Relaxed structures from a DFT study of the reaction HCl* → Cl* + H* on Si-terminated tetragonal MoSi2(112) precovered with 3.2 Cl per nm²

They can include metastable forms and reference structures, such as a clean host or a free molecule. Learned potentials proposed many of the starting structures, and made any amorphous part.

A slab (Cl4Mo24Si60), relaxed in rev-vdW-DF2 with the first 48 atoms held:
88
Lattice="12.8556 0 0 -3.222 9.6417 0 0 0 25" pbc="T T F"
Si 3.178 3.18 6
Si 9.606 3.18 6
Si -0.039 6.394 6
Si 6.389 6.394 6
Si 3.172 9.608 6
Si 9.6 9.608 6
Si 5.609 2.397 6.673
Si 12.036 2.397 6.673
Si 2.392 5.611 6.673
Si 8.82 5.611 6.673
Si -0.825 8.825 6.673
Si 5.603 8.825 6.673
Mo 1.581 1.583 7.321
Mo 8.009 1.583 7.321
Mo 4.793 4.797 7.321
Mo 11.22 4.797 7.321
Mo 1.576 8.011 7.321
Mo 8.004 8.011 7.321
Si 3.982 0.769 7.968
Si 10.41 0.769 7.968
Si 0.765 3.983 7.968
Si 7.193 3.983 7.968
Si 3.977 7.197 7.968
Si 10.404 7.197 7.968
Si 3.196 3.199 8.641
Si 9.624 3.199 8.641
Si -0.02 6.413 8.641
Si 6.407 6.413 8.641
Si 3.191 9.627 8.641
Si 9.619 9.627 8.641
Mo 5.597 2.385 9.289
Mo 12.024 2.385 9.289
Mo 2.38 5.599 9.289
Mo 8.808 5.599 9.289
Mo -0.836 8.813 9.289
Mo 5.591 8.813 9.289
Si 1.57 1.571 9.937
Si 7.997 1.571 9.937
Si 4.781 4.785 9.937
Si 11.209 4.785 9.937
Si 1.564 7.999 9.937
Si 7.992 7.999 9.937
Si 4 0.787 10.609
Si 10.428 0.787 10.609
Si 0.784 4.001 10.609
Si 7.212 4.001 10.609
Si 3.995 7.215 10.609
Si 10.423 7.215 10.609
Mo 3.188 3.197 11.252
Mo 9.617 3.196 11.253
Mo -0.019 6.406 11.253
Mo 6.409 6.406 11.254
Mo 3.189 9.626 11.253
Mo 9.618 9.626 11.253
Si 5.617 2.401 11.844
Si 12.045 2.401 11.844
Si 2.392 5.617 11.852
Si 8.821 5.615 11.851
Si -0.821 8.832 11.853
Si 5.607 8.831 11.852
Si 1.588 1.571 12.749
Si 8.018 1.569 12.75
Si 4.78 4.797 12.751
Si 11.207 4.797 12.753
Si 1.571 8.004 12.778
Si 8 8.004 12.775
Mo 4.015 0.797 13.149
Mo 10.445 0.797 13.149
Mo 4.005 7.22 13.128
Mo 10.433 7.22 13.128
Mo 0.8 4.02 13.166
Mo 7.228 4.018 13.166
Si 3.172 3.186 13.846
Si 9.602 3.184 13.848
Si -0.043 6.386 13.845
Si 6.386 6.386 13.845
Si 3.193 9.577 13.851
Si 9.622 9.576 13.852
Si -0.764 2.413 14.299
Si 5.658 2.417 14.299
Si 2.479 5.648 14.465
Si 8.902 5.651 14.464
Si -0.73 8.806 14.453
Si 5.693 8.812 14.453
Cl 5.7 8.849 16.547
Cl -0.733 8.857 16.547
Cl 2.475 5.66 16.558
Cl 8.904 5.654 16.556
